Relaxed structures from a DFT study of Y on Zr's site next to interstitial H in HfZrO4 (Pc); polar orthorhombic phase, Hf and Zr in alternate (001) planes

They can include metastable forms, forms that only their symmetry keeps from distorting, and reference structures, such as a clean host or a free molecule. Many lattices were held, and may come from another functional. Learned potentials proposed many of the starting structures, and made any amorphous part.

A supercell with the defect (1 H, 16 Hf, 64 O, 1 Y and 15 Zr atoms), relaxed in r2SCAN:
97
Lattice="10.5309 0 -0.0159 -0.0154 5.0511 10.1562 5.2654 -10.1022 -0.008" pbc="T T T"
Hf 8.08 -6.233 -0.008
Hf 5.365 -3.938 0.031
Hf 8.138 -1.02 0.02
O 11.941 -5.242 1.239
O 9.33 0.22 1.244
O 6.685 -5.235 1.263
O 4.03 -4.881 1.268
O 9.3 -4.824 1.263
O 1.431 -0.193 1.258
O 6.689 -0.171 1.256
O 4.058 0.185 1.259
O 5.955 -7.945 1.816
O 11.203 -7.933 1.806
O 8.573 -7.207 1.806
O 13.834 -7.204 1.819
O 11.211 -2.891 1.81
O 3.313 -2.172 1.811
O 8.569 -2.13 1.822
O 5.911 -2.92 1.866
Zr 5.11 -6.246 2.547
Zr 10.354 -6.225 2.522
Zr 12.991 -3.869 2.53
Zr 5.105 -1.192 2.541
Zr 10.372 -1.19 2.53
Zr 2.477 1.179 2.538
Zr 7.73 -3.854 2.553
Zr 7.725 1.205 2.558
O 6.491 -5.247 3.816
O 11.744 -5.239 3.792
O 3.863 -4.854 3.808
O 9.114 -4.863 3.811
O 1.226 -0.197 3.816
O 6.488 -0.181 3.782
O 3.848 0.183 3.814
O 9.122 0.192 3.791
O 9.788 -7.243 4.34
O 15.073 -7.244 4.339
O 9.802 -2.2 4.34
O 7.174 -7.923 4.365
O 7.175 -2.872 4.383
O 12.438 -2.867 4.363
O 4.539 -2.175 4.384
O 7.176 2.178 4.399
Hf 8.059 -6.226 5.064
Hf 13.343 -6.207 5.06
Hf 5.43 -3.872 5.07
Hf 10.692 -3.885 5.054
Hf 2.797 -1.17 5.082
Hf 8.065 -1.177 5.056
Hf 5.411 1.16 5.064
Hf 10.705 1.16 5.054
O 6.657 -5.25 6.325
O 11.926 -5.224 6.307
O 9.293 -4.851 6.319
O 14.563 -4.79 6.305
O 6.585 -0.29 6.261
O 11.946 -0.192 6.322
O 9.359 0.116 6.274
O 4.015 0.213 6.341
O 5.871 2.194 6.849
O 5.927 -2.917 6.927
O 11.201 -2.894 6.885
O 8.561 -2.16 6.9
O 3.298 -2.139 6.916
O 11.186 2.143 6.894
O 3.274 2.915 6.912
O 8.61 3.019 6.856
Y 7.751 1.159 7.501
Zr 10.358 -6.231 7.58
Zr 15.624 -6.221 7.575
Zr 7.727 -3.878 7.599
Zr 12.998 -3.865 7.572
Zr 5.104 -1.175 7.608
Zr 10.368 -1.193 7.612
Zr 2.46 1.181 7.606
O 6.51 -5.251 8.893
O 11.798 -5.293 8.878
O 9.137 -4.865 8.885
O 14.431 -4.807 8.864
O 6.452 -0.188 8.923
O 11.766 -0.206 8.876
O 3.833 0.187 8.902
O 9.155 0.18 8.942
O 7.18 -2.867 9.44
O 12.436 -2.895 9.436
O 9.804 -2.205 9.449
O 4.539 -2.174 9.478
O 1.911 2.185 9.457
O 4.592 2.85 9.453
O 9.767 2.866 9.452
O 7.234 2.159 9.642
H 7.988 1.594 9.886
Hf 5.464 -3.862 10.135
Hf 10.696 -3.895 10.137
Hf 13.317 -1.197 10.134
Hf 10.722 1.164 10.135
Hf 2.81 3.879 10.149

A supercell with the defect (1 H, 16 Hf, 64 O, 1 Y and 15 Zr atoms), relaxed in HSE06:
97
Lattice="10.5309 0 -0.0159 -0.0154 5.0511 10.1562 5.2654 -10.1022 -0.008" pbc="T T T"
Hf 10.713 -8.942 -0.009
Hf 13.333 -6.253 -0.013
Hf 8.08 -6.239 0.003
Hf 5.364 -3.936 0.042
Hf 10.736 -3.884 -0.013
Hf 2.824 -1.177 0.004
Hf 8.139 -1.024 0.031
O 11.954 -5.228 1.245
O 6.698 -5.223 1.271
O 4.043 -4.894 1.277
O 9.314 -4.837 1.272
O 1.446 -0.18 1.266
O 6.706 -0.155 1.263
O 4.073 0.172 1.267
O 9.344 0.204 1.25
O 5.968 -7.927 1.803
O 11.216 -7.914 1.791
O 8.588 -7.224 1.794
O 13.848 -7.222 1.804
O 11.224 -2.874 1.797
O 3.325 -2.189 1.798
O 8.582 -2.147 1.81
O 5.924 -2.902 1.855
Zr 10.352 -6.227 2.533
Zr 12.987 -3.866 2.538
Zr 10.368 -1.194 2.541
Zr 2.473 1.182 2.547
Zr 5.106 -6.25 2.56
Zr 7.726 -3.852 2.56
Zr 5.101 -1.195 2.552
Zr 7.722 1.21 2.57
O 6.475 -5.233 3.82
O 11.727 -5.223 3.794
O 3.846 -4.866 3.812
O 9.098 -4.874 3.815
O 1.209 -0.183 3.819
O 6.47 -0.165 3.783
O 3.832 0.172 3.818
O 9.104 0.179 3.795
O 7.161 -7.909 4.347
O 9.778 -7.252 4.325
O 15.063 -7.256 4.322
O 12.428 -2.854 4.346
O 9.793 -2.21 4.327
O 12.431 -7.91 4.371
O 7.164 -2.858 4.366
O 4.529 -2.185 4.369
Hf 8.057 -6.23 5.073
Hf 13.341 -6.211 5.07
Hf 5.429 -3.865 5.081
Hf 10.69 -3.879 5.065
Hf 2.794 -1.173 5.092
Hf 8.063 -1.183 5.067
Hf 5.408 1.166 5.073
Hf 10.704 1.166 5.065
O 6.669 -5.238 6.333
O 11.94 -5.21 6.314
O 9.305 -4.863 6.327
O 14.575 -4.801 6.315
O 6.593 -0.279 6.266
O 11.956 -0.179 6.329
O 9.366 0.108 6.284
O 4.025 0.204 6.351
O 5.89 2.214 6.834
O 8.63 3.001 6.839
O 5.94 -2.901 6.915
O 11.216 -2.876 6.873
O 3.311 -2.153 6.901
O 8.574 -2.177 6.887
O 0.671 2.161 6.896
O 3.288 2.897 6.898
Y 7.753 1.158 7.508
Zr 10.354 -6.233 7.589
Zr 15.622 -6.222 7.585
Zr 7.723 -3.876 7.61
Zr 12.998 -3.861 7.581
Zr 5.102 -1.174 7.616
Zr 10.364 -1.198 7.623
Zr 2.457 1.183 7.616
O 11.786 -5.283 8.882
O 6.496 -5.238 8.896
O 9.124 -4.878 8.888
O 14.418 -4.819 8.868
O 6.436 -0.179 8.926
O 11.752 -0.195 8.878
O 3.821 0.176 8.907
O 9.144 0.166 8.95
O 7.171 -2.856 9.426
O 12.428 -2.883 9.419
O 9.795 -2.22 9.431
O 1.903 2.195 9.442
O 4.585 2.838 9.436
O 9.762 2.856 9.435
O 4.53 -2.185 9.459
O 7.233 2.163 9.635
H 7.981 1.6 9.885
Hf 5.464 -3.856 10.143

A supercell with the defect (1 H, 16 Hf, 64 O, 1 Y and 15 Zr atoms), relaxed in PBEsol:
97
Lattice="10.5309 0 -0.0159 -0.0154 5.0511 10.1562 5.2654 -10.1022 -0.008" pbc="T T T"
Hf 8.079 -6.234 -0.008
Hf 5.368 -3.937 0.032
Hf 8.137 -1.022 0.021
O 11.942 -5.24 1.247
O 6.685 -5.235 1.271
O 4.031 -4.882 1.277
O 9.3 -4.825 1.272
O 1.43 -0.192 1.267
O 6.687 -0.17 1.264
O 4.058 0.184 1.267
O 9.329 0.219 1.253
O 5.959 -7.94 1.812
O 11.206 -7.928 1.801
O 8.577 -7.212 1.802
O 13.838 -7.208 1.815
O 11.216 -2.887 1.808
O 3.317 -2.176 1.808
O 8.574 -2.135 1.819
O 5.916 -2.915 1.863
Zr 5.107 -6.244 2.545
Zr 10.35 -6.224 2.523
Zr 12.989 -3.87 2.53
Zr 5.102 -1.191 2.541
Zr 10.369 -1.188 2.529
Zr 2.473 1.178 2.538
Zr 7.728 -3.855 2.55
Zr 7.721 1.205 2.556
O 6.488 -5.247 3.819
O 11.741 -5.239 3.796
O 3.86 -4.853 3.813
O 9.111 -4.862 3.815
O 1.222 -0.197 3.82
O 6.485 -0.181 3.785
O 3.845 0.183 3.817
O 9.119 0.193 3.795
O 9.786 -7.241 4.332
O 15.072 -7.242 4.332
O 9.802 -2.198 4.334
O 7.173 -7.924 4.358
O 7.175 -2.874 4.376
O 12.438 -2.869 4.357
O 4.539 -2.173 4.378
O 7.175 2.176 4.391
Hf 8.059 -6.227 5.064
Hf 13.344 -6.209 5.061
Hf 5.431 -3.872 5.069
Hf 10.692 -3.885 5.054
Hf 2.796 -1.17 5.082
Hf 8.066 -1.177 5.055
Hf 5.41 1.159 5.062
Hf 10.704 1.162 5.054
O 6.657 -5.249 6.333
O 11.927 -5.222 6.316
O 9.294 -4.852 6.327
O 14.564 -4.794 6.315
O 6.583 -0.29 6.267
O 11.945 -0.191 6.331
O 9.357 0.116 6.283
O 4.015 0.212 6.35
O 5.877 2.199 6.842
O 5.93 -2.913 6.924
O 11.206 -2.887 6.881
O 8.565 -2.163 6.897
O 3.302 -2.144 6.912
O 0.662 2.149 6.906
O 3.28 2.91 6.909
O 8.617 3.009 6.852
Y 7.744 1.154 7.499
Zr 10.356 -6.229 7.58
Zr 15.621 -6.22 7.576
Zr 7.723 -3.879 7.598
Zr 12.996 -3.866 7.573
Zr 5.1 -1.174 7.608
Zr 10.365 -1.192 7.611
Zr 2.458 1.181 7.606
O 6.507 -5.252 8.897
O 11.794 -5.291 8.882
O 9.134 -4.864 8.889
O 14.428 -4.807 8.867
O 6.448 -0.189 8.926
O 11.761 -0.206 8.88
O 3.83 0.187 8.905
O 9.148 0.188 8.95
O 7.18 -2.869 9.433
O 12.435 -2.896 9.429
O 9.802 -2.202 9.441
O 4.593 2.853 9.447
O 9.769 2.87 9.449
O 4.537 -2.173 9.471
O 1.912 2.184 9.452
O 7.24 2.153 9.638
H 8.013 1.579 9.867
Hf 5.464 -3.862 10.134
Hf 10.696 -3.894 10.137
Hf 13.317 -1.197 10.133
Hf 10.724 1.165 10.136
Hf 2.811 3.879 10.149

A supercell with the defect (1 H, 16 Hf, 64 O, 1 Y and 15 Zr atoms), relaxed in RPBE:
97
Lattice="10.5309 0 -0.0159 -0.0154 5.0511 10.1562 5.2654 -10.1022 -0.008" pbc="T T T"
Hf 5.366 -3.939 0.019
Hf 8.137 -1.017 0.007
O 11.925 -5.256 1.236
O 9.312 0.238 1.242
O 6.669 -5.249 1.26
O 4.014 -4.867 1.263
O 9.282 -4.809 1.255
O 1.414 -0.208 1.254
O 6.671 -0.187 1.253
O 4.041 0.198 1.255
O 5.943 -7.958 1.837
O 11.191 -7.947 1.828
O 8.561 -7.196 1.825
O 13.821 -7.191 1.842
O 11.2 -2.904 1.829
O 3.301 -2.16 1.831
O 8.557 -2.118 1.841
O 5.901 -2.93 1.884
Zr 5.106 -6.242 2.534
Zr 10.351 -6.221 2.509
Zr 7.726 -3.857 2.543
Zr 12.988 -3.874 2.52
Zr 5.101 -1.188 2.529
Zr 10.367 -1.186 2.517
Zr 2.473 1.173 2.526
Zr 7.721 1.201 2.546
O 6.502 -5.263 3.805
O 11.756 -5.258 3.783
O 3.874 -4.839 3.797
O 9.126 -4.849 3.799
O 1.237 -0.215 3.805
O 6.501 -0.199 3.774
O 3.86 0.196 3.802
O 9.135 0.209 3.78
O 9.81 -7.221 4.353
O 15.095 -7.22 4.357
O 7.197 -2.897 4.399
O 12.459 -2.892 4.379
O 4.559 -2.154 4.397
O 9.822 -2.178 4.353
O 1.931 2.155 4.389
O 7.199 2.151 4.419
Hf 10.692 -3.888 5.043
Hf 8.066 -1.175 5.045
Hf 10.706 1.158 5.043
Hf 8.061 -6.227 5.054
Hf 13.344 -6.208 5.052
Hf 5.431 -3.875 5.058
Hf 2.798 -1.17 5.072
Hf 5.412 1.158 5.054
O 6.642 -5.263 6.319
O 11.91 -5.238 6.303
O 9.279 -4.84 6.314
O 14.548 -4.78 6.3
O 6.573 -0.302 6.259
O 11.931 -0.206 6.319
O 9.346 0.126 6.27
O 4.001 0.222 6.336
O 5.915 -2.929 6.948
O 11.189 -2.906 6.904
O 3.286 -2.129 6.937
O 8.549 -2.148 6.922
O 11.171 2.13 6.914
O 5.857 2.178 6.87
O 3.261 2.926 6.932
O 8.592 3.032 6.882
Y 7.745 1.156 7.488
Zr 10.356 -6.23 7.569
Zr 15.62 -6.218 7.564
Zr 7.722 -3.883 7.586
Zr 12.992 -3.87 7.561
Zr 5.1 -1.172 7.599
Zr 10.363 -1.189 7.6
Zr 2.455 1.177 7.593
O 6.519 -5.269 8.882
O 11.804 -5.305 8.865
O 9.146 -4.849 8.874
O 14.441 -4.791 8.852
O 6.464 -0.199 8.911
O 11.775 -0.222 8.866
O 3.841 0.201 8.889
O 9.161 0.198 8.927
O 7.201 -2.89 9.454
O 12.456 -2.919 9.453
O 4.559 -2.151 9.497
O 9.824 -2.181 9.466
O 1.93 2.164 9.47
O 4.61 2.872 9.469
O 9.785 2.888 9.469
O 7.249 2.145 9.646
H 8.01 1.576 9.884
Hf 5.465 -3.864 10.125
Hf 10.694 -3.896 10.127
Hf 8.063 -1.18 10.136
Hf 13.316 -1.196 10.124
Hf 10.723 1.164 10.125
Hf 2.811 3.88 10.138
